Relaxed structures: CrMo on amorphous HfO2

The learned potential PET-MAD made the oxide and the electrode by melting and quenching. DFT then relaxed the atoms toward forces of 0.1 eV/Å.

A periodic stack of oxide and electrode (Cr44Hf42Mo44O84), relaxed in r2SCAN:
214
Lattice="10.5 0 0 0 10.5 0 0 0 26.5139" pbc="T T T"
O 8.75 3.004 0.119
Hf 3.659 5.633 0.146
Hf 5.267 0.072 0.35
O 6.798 9.146 0.884
O 1.162 2.127 1.015
Hf 6.662 6.999 0.984
O 10.281 7.736 1.139
O 2.494 7.011 1.172
O 5.183 5.773 1.596
O 8.817 0.73 1.672
O 3.209 4.293 1.728
O 0.398 4.487 1.663
O 1.572 9.94 1.717
O 4.347 9.399 1.757
Hf 10.079 9.567 1.997
O 5.781 1.004 2.2
O 8.285 6.359 2.222
Hf 10.272 6.161 2.463
Hf 2.816 8.494 2.614
Hf 1.763 3.236 2.683
O 6.33 7.652 2.93
Hf 6.561 9.588 2.98
Hf 4.225 5.186 3.301
O 8.594 8.819 3.281
Hf 8.883 1.736 3.476
O 0.939 7.542 3.454
O 2.748 1.641 3.588
Hf 4.727 1.549 3.818
O 5.235 3.515 3.756
O 3.878 7.15 3.832
O 10.225 0.149 3.86
O 0.148 2.772 3.877
O 2.395 4.605 4.132
O 9.527 5.505 4.239
Hf 7.907 6.954 4.225
O 7.575 0.47 4.337
O 7.935 3.229 4.378
O 5.059 10.133 4.372
O 2.227 9.485 4.492
O 6.251 5.903 4.751
Hf 1.266 0.967 5.14
Hf 1.154 8.036 5.411
O 7.03 8.609 5.351
Hf 8.943 9.706 5.402
O 9.56 7.786 5.5
Hf 6.331 3.941 5.561
Hf 9.608 3.861 5.637
O 5.547 1.864 5.789
Hf 4.603 7.135 5.782
O 9.762 1.743 5.923
O 4.413 4.989 5.927
O 2.095 2.644 6.014
O 2.588 6.823 6.12
O 0.403 9.824 6.225
Hf 6.02 10.333 6.241
Hf 2.415 4.616 6.384
O 8.009 4.639 6.538
O 0.436 5.051 6.671
O 4.754 8.823 6.897
O 7.949 10.492 6.999
Mo 2.617 1.69 7.79
Cr 1.149 10.3 7.89
Mo 5.789 2.445 8.001
Mo 4.973 5.011 8.046
Mo 9.071 1.595 8.086
Mo 6.053 7.74 8.337
Mo 10.46 6.566 8.393
Mo 7.94 3.969 8.551
Mo 0.348 3.937 8.659
Mo 4.239 9.663 9.034
Mo 7.044 10.366 9.018
Cr 3.08 4.095 9.196
Mo 8.522 7.859 9.416
Cr 9.961 10.328 9.441
Cr 4.431 1.536 9.551
Mo 1.988 8.901 9.679
Mo 1.27 1.653 9.81
Cr 6.986 5.874 9.832
Cr 4.404 6.732 9.768
Mo 1.868 6.187 9.96
Cr 5.431 4.234 10.312
Cr 9.643 5.29 10.254
Mo 6.996 2.033 10.368
Cr 6.321 8.313 10.636
Cr 9.483 2.596 10.746
Cr 1.149 3.89 11.144
Mo 10.429 7.849 11.065
Mo 3.483 2.755 11.32
Cr 7.553 4.272 11.452
Cr 4.237 8.24 11.508
Mo 8.157 9.995 11.478
Cr 0.387 10.273 11.539
Mo 2.798 0.149 11.635
Mo 5.435 0.275 11.688
Cr 3.431 5.473 11.965
Cr 5.654 6.126 12.014
Mo 8.335 6.807 12.069
Cr 0.892 5.63 12.383
Mo 2.056 8.028 12.636
Cr 9.641 1.198 12.74
Cr 1.154 2.255 12.801
Mo 5.532 3.226 12.822
Cr 7.622 2.062 12.939
Mo 9.44 4.152 12.938
Cr 9.57 9.008 13.226
Mo 6.522 8.567 13.36
Cr 2.788 3.865 13.503
Cr 3.609 1.436 13.613
Cr 7.109 5.542 13.711
Cr 3.928 9.6 13.697
Cr 4.441 7.278 13.947
Mo 1.093 0.003 14.22
Mo 0.115 6.975 14.239
Mo 6.009 0.646 14.449
Cr 2.498 6.116 14.445
Cr 4.703 5.087 14.467
Cr 8.641 10.478 14.61
Cr 0.732 4.416 14.735
Cr 8.287 7.709 14.733
Mo 9.741 2.436 15.038
Mo 6.979 3.366 15.181
Cr 1.872 2.227 15.308
Cr 4.484 2.677 15.264
Mo 2.376 8.51 15.499
Cr 3.387 0.344 15.804
Mo 8.971 5.178 15.839
Cr 4.926 9.042 15.836
Mo 6.417 6.573 15.922
Cr 10.253 8.996 16.005
Cr 2.861 4.394 16.102
Cr 7.362 9.229 16.154
Cr 7.851 1.277 16.395
Cr 3.904 6.83 16.614
Mo 1.024 6.38 16.762
Mo 0.168 0.88 16.858
Mo 5.635 1.398 17.209
Cr 0.524 3.668 17.234
Mo 5.297 4.322 17.162
Mo 8.96 7.4 17.315
Mo 2.861 2.291 17.413
Mo 8.375 3.344 17.53
Mo 1.209 8.877 17.698
Cr 8.737 10.291 17.765
Mo 6.081 8.267 17.909
Mo 2.751 5.184 18.296
Mo 7.524 5.739 18.446
Cr 10.208 5.099 18.467
Cr 5.057 6.294 18.595
O 5.502 1.343 19.358
Hf 4.517 3.073 19.684
O 8.474 10.431 19.671
O 6.092 8.84 19.967
O 0.263 5.034 20.249
Hf 1.321 3.23 20.281
O 3.018 4.489 20.371
O 4.891 6.612 20.442
Hf 6.623 0.18 20.477
O 7.536 6.273 20.489
O 2.958 1.891 20.562
Hf 10.206 10.38 20.673
O 10.458 1.862 20.924
O 1.649 9.791 20.981
O 5.476 3.972 21.305
Hf 9.308 5.891 21.32
O 9.947 8.311 21.427
Hf 6.396 7.577 21.57
O 7.35 1.515 21.867
Hf 4.035 5.494 21.877
O 5.098 0.311 22.019
Hf 3.147 0.405 22.017
O 8.814 3.992 21.967
O 2.262 6.329 22.22
Hf 1.385 8.112 22.226
O 7.198 9.385 22.346
O 1.113 3.505 22.448
Hf 6.958 3.365 22.46
O 9.796 0.202 22.652
O 8.025 6.964 22.912
O 3.105 8.994 22.889
Hf 9.984 2.334 23.001
O 10.422 6.195 23.039
O 5.019 7.041 23.006
O 3.501 4.322 23.443
Hf 9.021 8.819 23.43
Hf 6.559 0.513 23.697
O 2.759 1.368 23.659
Hf 1.475 5.028 23.804
O 5.616 2.42 23.893
O 0.583 8.642 23.925
O 7.165 4.627 24.004
O 8.145 2.146 24.146
O 10.049 4.004 24.361
Hf 8.832 5.836 24.584
Hf 4.012 8.178 24.566
O 8.092 10.103 24.695
Hf 3.757 2.769 24.754
O 5.229 9.835 24.855
O 2.562 6.638 24.962
O 0.19 1.652 25.159
O 9.177 7.708 25.165
O 2.176 3.933 25.555
Hf 6.907 3.535 25.662
O 0.239 5.758 25.741
O 2.462 9.167 25.709
Hf 0.781 7.766 25.86
Hf 8.818 0.969 26.034
O 4.959 3.984 25.993
O 5.025 7.114 26.007
O 6.685 1.371 26.084
O 3.622 1.25 26.303
Hf 0.21 3.591 26.315
O 7.587 5.511 26.259
Hf 1.677 0.463 26.362
O 10.284 9.982 26.445

A periodic stack of oxide and electrode (Cr44Hf42Mo44O84), relaxed in r2SCAN:
214
Lattice="10.5 0 0 0 10.5 0 0 0 25.9086" pbc="T T T"
O 0.499 0.822 0
O 4.443 1.166 0.11
Hf 5.194 3.164 0.174
O 6.369 8.907 0.226
Hf 7.409 0.144 0.362
O 8.996 8.313 0.423
O 6.851 2.019 0.807
O 0.778 5.697 0.903
Hf 2.329 7.377 0.896
O 3.64 9.137 1.078
O 2.274 0.962 1.627
O 8.948 0.155 1.669
O 9.254 3.045 1.72
O 3.908 3.106 1.775
O 6.047 4.206 1.819
O 6.724 6.95 1.845
Hf 0.253 1.465 1.902
O 4.007 6.607 1.88
Hf 5.25 8.336 1.987
Hf 4.229 1.035 2.141
O 1.177 8.151 2.207
O 6.092 10.274 2.234
Hf 9.797 8.746 2.404
Hf 10.141 4.811 2.475
O 9.267 6.72 2.609
Hf 7.416 2.933 2.667
O 0.934 3.178 2.913
Hf 4.301 4.775 2.951
O 0.348 0.084 3.339
O 8.206 4.606 3.452
O 2.396 5.411 3.535
O 5.611 1.812 3.615
Hf 7.49 6.556 3.72
O 3.589 0.023 3.791
O 8.285 8.813 3.831
O 5.71 8.35 4.064
O 8.161 1.579 4.214
O 5.77 5.364 4.234
Hf 6.948 10.409 4.155
O 0.083 5.164 4.463
O 0.328 8.33 4.508
O 3.778 3.531 4.588
Hf 1.744 10.015 4.743
Hf 1.681 3.619 4.752
Hf 1.569 6.655 4.9
O 2.89 8.168 5.025
O 2.059 1.637 5.056
Hf 4.128 1.532 5.24
O 8.308 6.731 5.533
O 5.642 0.045 5.686
O 10.4 3.101 5.909
Hf 9.349 8.408 5.906
Hf 4.63 8.676 5.918
Hf 9.373 1.259 5.997
O 8.103 10.053 6.054
Hf 5.551 4.73 6.243
O 2.181 5.165 6.157
O 0.253 10.288 6.214
Hf 9.459 4.982 6.387
O 5.214 6.782 6.398
O 3.237 10.285 6.374
O 5.322 2.651 6.472
O 0.134 6.817 6.469
O 7.49 4.517 6.605
Mo 6.155 0.988 7.694
Cr 0.306 2.674 7.877
Cr 2.181 4.752 8.02
Cr 7.954 10.16 8.044
Cr 4.473 2.863 8.236
Mo 5.329 6.761 8.423
Mo 2.981 10.271 8.391
Mo 0.486 0.191 8.511
Mo 0.335 7.072 8.467
Cr 7.283 4.738 8.62
Mo 8.634 2.027 8.746
Cr 10.316 4.425 9.015
Cr 8.851 8.334 9.206
Mo 5.931 9.094 9.235
Cr 4.221 4.813 9.318
Mo 3.272 7.811 9.343
Cr 4.454 1.149 9.626
Mo 2.171 2.891 9.588
Cr 6.246 3.04 9.565
Cr 1.911 5.8 9.939
Mo 7.317 6.743 10.252
Mo 1.056 8.764 10.252
Cr 9.38 10.198 10.349
Cr 8.487 4.05 10.401
Mo 6.905 0.678 10.535
Cr 9.849 6.293 10.521
Mo 10.222 2.09 10.82
Cr 5.949 4.919 10.927
Mo 2 0.63 11.146
Mo 4.316 9.905 11.303
Mo 4.705 7.049 11.424
Cr 0.515 4.563 11.492
Cr 6.812 8.933 11.649
Mo 4.612 2.562 11.682
Cr 3.228 4.785 11.698
Cr 8.969 8.037 11.873
Mo 7.326 2.716 12.216
Mo 1.638 6.887 12.175
Cr 8.256 5.23 12.308
Cr 8.901 0.392 12.395
Cr 1.91 2.848 12.368
Cr 0.135 9.218 12.691
Cr 6.142 0.462 13.008
Cr 9.83 3.367 13.169
Cr 5.674 4.694 13.163
Mo 2.466 9.018 13.265
Mo 0.764 1.098 13.62
Mo 9.842 6.467 13.608
Mo 6.846 6.749 13.566
Mo 3.609 1.037 13.703
Cr 1.561 4.898 13.691
Mo 5.022 8.781 13.813
Cr 3.635 3.751 14.021
Mo 3.728 6.417 13.975
Mo 7.915 9.064 14.058
Mo 8.207 1.208 14.475
Mo 5.853 2.592 14.564
Cr 1.65 2.979 14.924
Mo 8.053 4.127 14.886
Mo 10.462 9.697 15.128
Mo 1.37 7.189 15.284
Cr 10.355 4.78 15.59
Cr 2.821 9.958 15.558
Mo 5.672 10.478 15.637
Cr 9.998 2.202 15.793
Mo 5.249 5.303 15.758
Mo 9.106 7.368 16.056
Cr 6.642 7.991 16.115
Cr 2.553 5.027 16.233
Mo 3.812 2.32 16.291
Mo 3.9 7.909 16.408
Cr 1.69 1.054 16.599
Cr 8.435 9.932 16.64
Cr 7.387 1.608 16.754
Cr 7.733 5.543 16.822
Cr 6.338 3.672 17.083
Mo 0.926 8.666 17.246
Cr 8.993 3.159 17.461
Mo 1.266 3.349 17.536
Cr 10.151 0.773 17.585
Mo 10.325 5.757 17.676
Cr 4.01 10.275 17.707
Cr 6.667 9.529 17.852
Cr 5.295 1.448 18.001
Mo 5.483 6.911 17.952
Mo 2.364 6.441 18.06
Mo 4.44 4.138 18.252
Mo 8.36 7.824 18.537
O 9.459 1.928 18.962
O 4.535 2.353 19.459
Hf 7.588 4.8 19.534
Hf 7.68 1.059 19.573
O 1.321 3.058 19.617
O 3.647 10.183 19.652
Hf 2.536 1.409 19.797
O 7.395 9.492 19.764
O 4.815 7.576 19.999
O 7.353 6.699 20.084
O 5.473 4.621 20.186
O 9.768 4.802 20.154
O 2.112 5.972 20.187
O 0.906 0.406 20.28
Hf 5.384 9.453 20.311
O 7.729 3.055 20.624
O 9.546 7.764 20.636
Hf 10.074 2.792 20.677
Hf 3.993 6.01 20.81
O 6.195 0.914 21.247
Hf 5.203 2.878 21.335
Hf 0.359 6.215 21.261
O 9.022 0.926 21.386
Hf 10.396 9.578 21.356
O 3.357 2.063 21.673
O 1.348 8.121 21.685
Hf 7.766 7.416 21.965
O 6.039 8.669 22.177
O 0.717 2.446 22.275
O 3.982 4.411 22.25
O 8.924 5.729 22.435
O 8.73 9.18 22.538
O 6.342 5.783 22.709
O 3.768 7.015 22.662
O 1.271 5.133 22.769
Hf 7.54 1.171 22.896
O 6.338 2.863 23.079
Hf 2.402 3.259 23.145
O 0.491 10.085 23.295
O 8.825 2.722 23.5
Hf 2.166 8.041 23.542
Hf 7.755 4.483 23.567
O 0.14 7.288 23.834
Hf 4.637 5.584 23.941
Hf 0.061 1.608 24.096
O 7.696 7.817 24.149
Hf 5.534 8.899 24.107
O 3.604 9.435 24.076
O 2.251 1.51 24.177
O 6.389 0.202 24.265
Hf 9.586 8.896 24.434
O 8.798 0.407 24.65
O 0.737 3.491 24.711
O 3.808 3.882 24.747
Hf 0.445 5.441 24.806
O 2.482 6.428 24.89
O 6.338 4.755 25.115
O 5.321 7.075 25.092
O 8.841 5.42 25.159
O 1.487 8.818 25.444
Hf 2.539 0.162 25.623
Hf 7.349 6.788 25.83

A periodic stack of oxide and electrode (Cr44Hf42Mo44O84), relaxed in r2SCAN:
214
Lattice="10.5 0 0 0 10.5 0 0 0 25.6827" pbc="T T T"
Hf 3.021 7.164 0.011
O 0.782 0.698 0.106
O 6.059 0.824 0.235
Hf 0.942 4.509 0.429
Hf 6.681 9.52 0.871
O 7.904 2.48 1.039
O 6.969 5.368 1.107
O 9.723 5.71 1.109
O 7.794 7.791 1.132
O 10.258 3.087 1.268
Hf 9.599 1.015 1.412
O 4.727 2.983 1.412
O 1.693 6.301 1.45
O 4.425 6.536 1.397
O 2.407 8.81 1.438
O 3.526 0.676 1.471
Hf 0.082 7.625 1.535
O 2.377 3.883 1.873
O 9.992 9.546 1.982
Hf 6.155 1.772 2.113
Hf 8.56 4.234 2.055
O 7.595 0.137 2.273
O 5.368 8.861 2.271
Hf 6.37 6.87 2.496
Hf 3.124 2.279 2.865
Hf 3.286 5.66 2.936
Hf 3.506 9.555 3.003
O 2.021 0.557 3.352
O 7.033 3.085 3.412
O 9.462 1.136 3.535
O 10.354 7.42 3.468
O 4.862 1.038 3.559
O 7.644 5.589 3.567
O 2.838 7.615 3.628
O 9.535 3.752 3.744
O 5.101 6.003 3.817
O 7.636 8.119 3.791
Hf 9.005 9.646 3.876
O 4.165 3.733 4.029
O 1.792 2.675 4.6
O 1.986 5.284 4.574
O 7.31 0.191 4.916
Hf 6.151 4.509 4.878
Hf 8.235 2.157 5.022
Hf 1.379 7.356 5.045
O 0.551 9.419 4.994
Hf 8.37 6.787 5.15
O 3.441 9.915 5.074
Hf 0.276 4.031 5.202
Hf 1.8 0.609 5.375
Hf 5.24 0.51 5.613
O 10.256 6.011 5.603
O 6.181 2.427 5.774
O 8.022 4.243 5.827
Hf 3.193 3.765 5.918
O 6.584 6.515 5.908
O 10.061 2.265 6.043
O 3.511 1.738 6.146
O 3.107 7.174 6.352
O 4.83 4.854 6.496
O 5.519 9.132 6.578
Mo 7.843 9.975 6.826
Mo 10.188 9.225 6.925
O 1.468 4.059 6.952
Hf 5.024 7.103 7.074
Mo 9.68 1.099 7.661
Mo 10.178 6.329 7.673
Mo 6.673 2.062 7.924
Mo 7.971 4.215 7.921
Mo 1.944 7.417 7.969
Mo 3.543 1.845 8.275
Cr 0.112 3.831 8.421
Mo 8.195 7.663 8.372
Mo 4.981 4.15 8.522
Mo 5.117 9.913 8.461
Cr 2.302 4.227 8.7
Mo 1.48 10.172 8.659
Cr 1.138 1.846 9.529
Mo 7.499 10.417 9.473
Cr 8.91 2.612 9.566
Mo 6.402 6.02 9.747
Cr 3.012 8.394 9.654
Cr 5.38 1.71 9.931
Cr 1.308 5.889 9.92
Mo 0.004 8.19 9.89
Cr 5.64 8.33 9.907
Mo 9.058 5.441 9.967
Mo 3.813 6.104 10.265
Cr 3.227 3.278 10.482
Cr 6.725 3.546 10.547
Mo 3.317 0.459 10.577
Cr 0.559 3.855 10.721
Mo 9.747 0.273 10.751
Mo 8.162 8.057 11.086
Cr 1.456 9.728 11.62
Cr 5.603 10.157 11.628
Mo 7.344 1.492 11.794
Cr 1.737 7.181 11.831
Cr 3.707 8.544 11.802
Cr 9.1 3.223 11.917
Cr 5.168 4.748 11.902
Cr 7.666 5.449 11.95
Cr 4.526 2.324 12.091
Cr 10.208 5.972 12.09
Mo 1.487 1.857 12.163
Mo 5.916 7.349 12.2
Cr 2.473 4.476 12.46
Mo 10.248 8.652 12.858
Cr 3.408 0.137 13.089
Cr 9.788 0.824 13.072
Cr 6.552 3.504 13.213
Mo 7.6 9.771 13.261
Cr 0.526 3.807 13.479
Mo 3.632 6.316 13.545
Cr 5.497 1.009 13.725
Cr 8.43 7.285 13.727
Cr 8.689 4.842 13.853
Cr 2.208 8.394 13.855
Cr 2.885 2.171 14.111
Cr 0.567 6.127 14.155
Mo 4.992 8.707 14.168
Cr 4.556 3.988 14.336
Cr 6.42 5.95 14.29
Cr 1.287 10.427 14.421
Mo 8.112 2.178 14.616
Cr 0.363 1.853 15.078
Cr 9.182 10.028 15.102
Cr 9.889 3.933 15.503
Mo 2.19 4.454 15.45
Cr 5.186 2.271 15.639
Cr 0.153 8.24 15.572
Mo 3.665 10.335 15.581
Cr 6.913 4.197 15.698
Cr 4.766 6.093 15.809
Mo 6.913 8.112 15.827
Mo 6.641 0.151 15.918
Mo 2.598 7.564 15.919
Cr 8.874 6.212 15.962
Mo 2.481 1.894 16.476
Cr 9.273 1.435 16.779
Mo 0.647 5.88 16.975
Mo 0.603 10.369 16.978
Mo 4.428 4.001 17.21
Mo 8.981 8.2 17.234
Cr 0.6 2.952 17.431
Mo 6.659 5.817 17.396
Mo 4.809 8.462 17.38
Mo 6.881 2.603 17.595
Mo 9.072 4.152 17.743
Mo 4.445 0.725 17.96
Mo 6.467 10.12 18.397
O 1.072 6.371 18.971
O 3.538 7.714 19.008
O 0.789 9.924 19.009
O 3.534 4.156 19.17
O 1.167 2.762 19.287
O 6.531 6.305 19.41
O 9.082 8.055 19.493
O 6.926 2.603 19.736
O 9.529 4.535 19.705
Hf 4.385 5.987 19.754
Hf 4.802 2.651 19.901
Hf 0.534 8.073 19.86
Hf 1.159 4.638 19.996
O 3.383 0.929 20.121
Hf 1.035 1.047 20.223
Hf 7.545 4.626 20.17
Hf 3.94 9.259 20.248
O 7.349 10.142 20.273
Hf 7.261 7.996 20.431
O 9.707 1.275 20.948
O 5.49 4.583 20.945
O 2.739 5.574 21.093
O 5.013 7.585 21.149
O 1.964 9.095 21.107
Hf 7.76 1.404 21.211
O 8.042 6.158 21.485
O 5.303 1.989 21.797
O 0.143 7.358 21.829
O 7.671 3.418 21.993
O 0.542 4.571 21.96
O 1.744 1.769 22.069
O 4.438 9.815 22.232
O 7.078 8.546 22.352
Hf 3.655 1.123 22.56
Hf 6.085 4.361 22.917
Hf 9.549 5.761 22.862
O 7.453 0.645 23.084
Hf 2.297 5.14 23.071
Hf 1.249 8.564 23.112
O 3.95 3.916 23.171
Hf 5.157 8.149 23.214
O 10.194 9.955 23.178
O 2.919 7.129 23.413
O 2.16 10.316 23.611
Hf 8.371 9.358 23.716
O 5.752 6.218 23.828
Hf 0.616 1.477 23.875
O 8.053 4.96 24.035
O 9 7.41 24.113
O 9.391 2.253 24.247
O 0.584 5.537 24.293
O 3.761 1.397 24.539
O 5.956 3.201 24.559
Hf 7.484 1.854 24.736
O 1.706 3.086 24.683
O 6.614 8.52 24.724
O 4.086 8.797 24.997
Hf 7.408 6.501 25.139
O 1.193 8.23 25.143
Hf 3.926 3.268 25.215
O 2.994 5.152 25.194
O 8.45 10.477 25.476
Hf 2.637 10.236 25.651

A periodic stack of oxide and electrode (Cr44Hf42Mo44O84), relaxed in r2SCAN:
214
Lattice="10.5 0 0 0 10.5 0 0 0 26.0005" pbc="T T T"
Hf 5.572 4.785 0.197
O 4.536 0.671 0.254
Hf 3.004 2.155 0.33
Hf 3.395 7.394 0.458
Hf 7.3 7.57 0.584
O 1.077 1.627 0.698
O 7.039 0.202 0.926
O 9.179 6.523 1.042
O 5.351 8.175 1.111
O 8.817 3.324 1.28
O 1.614 6.603 1.286
Hf 7.082 2.15 1.609
O 4.168 5.797 1.572
O 0.51 9.735 1.566
O 6.88 5.799 1.686
O 3.076 8.953 1.797
O 2.913 3.443 1.927
Hf 4.937 10.048 1.922
Hf 8.993 10.014 1.852
O 5.559 3.577 2.012
Hf 8.926 5.08 2.377
O 7.698 8.535 2.434
O 3.213 0.891 2.52
Hf 2.25 5.314 2.642
O 8.489 1.218 2.84
O 0.323 4.246 2.765
O 5.755 1.261 2.983
Hf 1.783 10.066 3.125
Hf 5.684 5.493 3.337
Hf 4.191 2.598 3.418
O 7.525 4.437 3.727
O 9.602 9.562 3.776
O 9.133 6.427 3.922
O 0.792 1.155 3.969
O 3.755 6.245 4.004
O 4.895 9.555 3.966
O 1.292 6.096 4.294
Hf 0.661 3.063 4.367
O 2.64 3.78 4.354
Hf 8.151 8.165 4.393
O 6.21 7.143 4.481
O 5.319 3.99 4.662
Hf 8.924 0.771 4.858
O 2.192 9.037 4.919
O 9.299 2.817 5.043
Hf 4.319 7.993 5.048
O 4.011 1.53 5.173
O 7.415 9.809 5.28
O 7.115 1.722 5.443
Hf 5.607 0.351 5.532
Hf 7.304 3.679 5.625
Hf 10.202 6.127 5.649
Hf 2.67 5.418 5.744
O 9.638 8.025 5.949
O 0.821 4.302 6.068
O 10.153 0.106 6.346
O 8.599 5.078 6.415
O 4.112 6.594 6.643
Hf 0.905 8.97 6.621
O 4.714 9.286 6.599
O 1.354 6.92 6.722
Mo 3.584 2.526 6.975
Cr 1.687 3.937 7.725
Cr 9.362 4.849 8.147
Mo 5.45 2.922 8.298
Mo 4.739 7.881 8.26
Mo 10.021 0.503 8.355
Mo 3.938 5.106 8.395
Mo 4.057 0.046 8.577
Mo 0.857 6.143 8.68
Mo 6.847 0.475 9.013
Cr 6.481 5.594 9.069
Mo 0.443 2.675 9.266
Cr 1.61 10.478 9.334
Mo 7.689 3.513 9.471
Mo 3.084 2.401 9.57
Mo 6.88 7.923 9.727
Cr 8.976 6.284 9.777
Mo 2.708 8.03 9.827
Mo 9.854 9.159 10.01
Cr 2.365 4.823 10.258
Mo 8.65 1.432 10.538
Cr 4.867 9.336 10.521
Cr 4.679 6.543 10.63
Mo 5.556 1.599 10.821
Cr 5.002 4.12 10.775
Mo 9.801 4.202 10.874
Cr 2.977 0.156 11.246
Cr 7.182 5.644 11.231
Cr 7.151 9.883 11.234
Mo 0.673 6.806 11.342
Cr 0.942 1.545 11.483
Cr 8.29 7.816 11.814
Cr 1.078 9.21 11.831
Cr 7.353 3.419 12.009
Cr 3.178 5.959 12.148
Mo 3.401 2.81 12.302
Cr 5.704 7.791 12.294
Cr 9.403 10.365 12.318
Cr 3.281 8.383 12.405
Mo 1.295 4.334 12.646
Mo 5.135 0.038 12.848
Mo 9.232 5.626 12.911
Cr 7.462 1.265 13.048
Mo 9.723 2.582 13.016
Mo 5.432 5.113 13.018
Cr 1.058 0.225 13.504
Cr 9.592 8.357 13.471
Cr 7.427 9.385 13.559
Mo 5.388 2.629 13.857
Mo 1.25 6.861 13.882
Cr 7.205 6.765 14.174
Cr 3.308 0.52 14.352
Mo 7.893 3.959 14.382
Mo 1.417 2.504 14.522
Cr 3.896 6.704 14.639
Cr 2.957 4.714 14.674
Mo 5.141 8.852 14.737
Mo 9.033 1.006 15.025
Cr 0.07 4.617 15.125
Cr 2.597 8.899 15.105
Cr 9.479 6.505 15.338
Cr 6.082 0.5 15.524
Mo 0.176 9.144 15.453
Cr 5.617 4.778 15.608
Mo 7.965 8.652 15.82
Mo 3.882 2.615 16.002
Cr 6.848 2.491 16.091
Cr 1.623 6.708 16.235
Cr 5.877 7.062 16.154
Mo 1.5 0.717 16.359
Mo 7.878 5.064 16.669
Cr 3.979 10.331 16.749
Cr 9.41 2.78 16.802
Cr 3.808 5.375 16.952
Mo 1.588 3.689 17.106
Cr 3.87 7.841 17.058
Mo 8.025 0.259 17.285
Mo 10.254 7.983 17.576
Cr 2.025 9.232 17.64
Mo 10.078 5.413 17.726
Mo 6.042 9.243 17.889
Mo 5.298 1.346 18.098
Mo 5.901 3.814 18.069
Cr 5.801 6.16 18.155
Mo 7.951 7.322 18.158
Cr 1.779 5.809 18.27
O 9.121 1.823 18.528
Mo 2.795 1.498 18.677
Cr 3.509 3.731 18.687
Hf 0.087 0.507 19.146
O 0.544 9.008 19.186
Hf 7.497 1.9 19.887
O 6.977 3.854 20.003
O 6.136 9.222 19.983
O 5.811 6.318 20.091
O 3.44 8.481 20.133
O 1.757 6.219 20.22
O 5.601 1.226 20.319
Hf 3.843 6.578 20.334
O 8.454 7.677 20.292
Hf 0.058 7.355 20.44
O 8.632 0.21 20.546
O 3.033 0.984 20.612
O 3.504 4.444 20.552
Hf 1.345 4.211 20.875
Hf 7.605 5.676 20.92
Hf 4.429 9.97 20.943
O 0.581 0.714 21.147
O 9.742 5.568 21.109
Hf 4.369 2.703 21.251
Hf 7.457 9.047 21.476
O 10.316 3.153 21.754
O 7.582 2.048 21.973
O 0.765 8.191 22.017
Hf 9.482 1.293 22.285
O 2.528 2.963 22.307
O 6.991 7.155 22.305
O 3.861 6.764 22.444
Hf 2.093 0.929 22.574
O 5.607 9.301 22.553
O 2.975 9.586 22.628
O 4.284 1.146 22.701
O 7.818 4.675 22.713
O 1.386 5.199 22.683
O 5.192 3.751 22.805
O 8.491 10.017 23.037
Hf 9.8 4.809 23.21
Hf 2.193 7.77 23.276
Hf 6.885 3.008 23.614
O 0.352 0.762 23.731
O 9.782 6.732 23.816
Hf 5.584 7.265 23.764
O 9.082 2.751 24.046
Hf 2.952 4.527 23.989
Hf 4.617 10.396 24.247
O 6.403 1.035 24.255
O 2.619 0.608 24.749
O 3.931 8.409 24.677
O 2.081 6.276 24.827
O 4.435 5.869 24.855
O 6.499 8.79 24.895
Hf 7.827 10.282 24.895
O 1.717 3.305 25.01
O 1.222 8.549 25.022
O 6.782 6.215 25.151
O 10.201 4.791 25.299
O 4.167 3.471 25.374
Hf 0.077 6.811 25.591
Hf 0.788 10.425 25.559
O 6.798 3.253 25.689
Hf 10.171 2.861 25.795
O 9.36 0.792 25.943
O 8.913 8.797 25.996
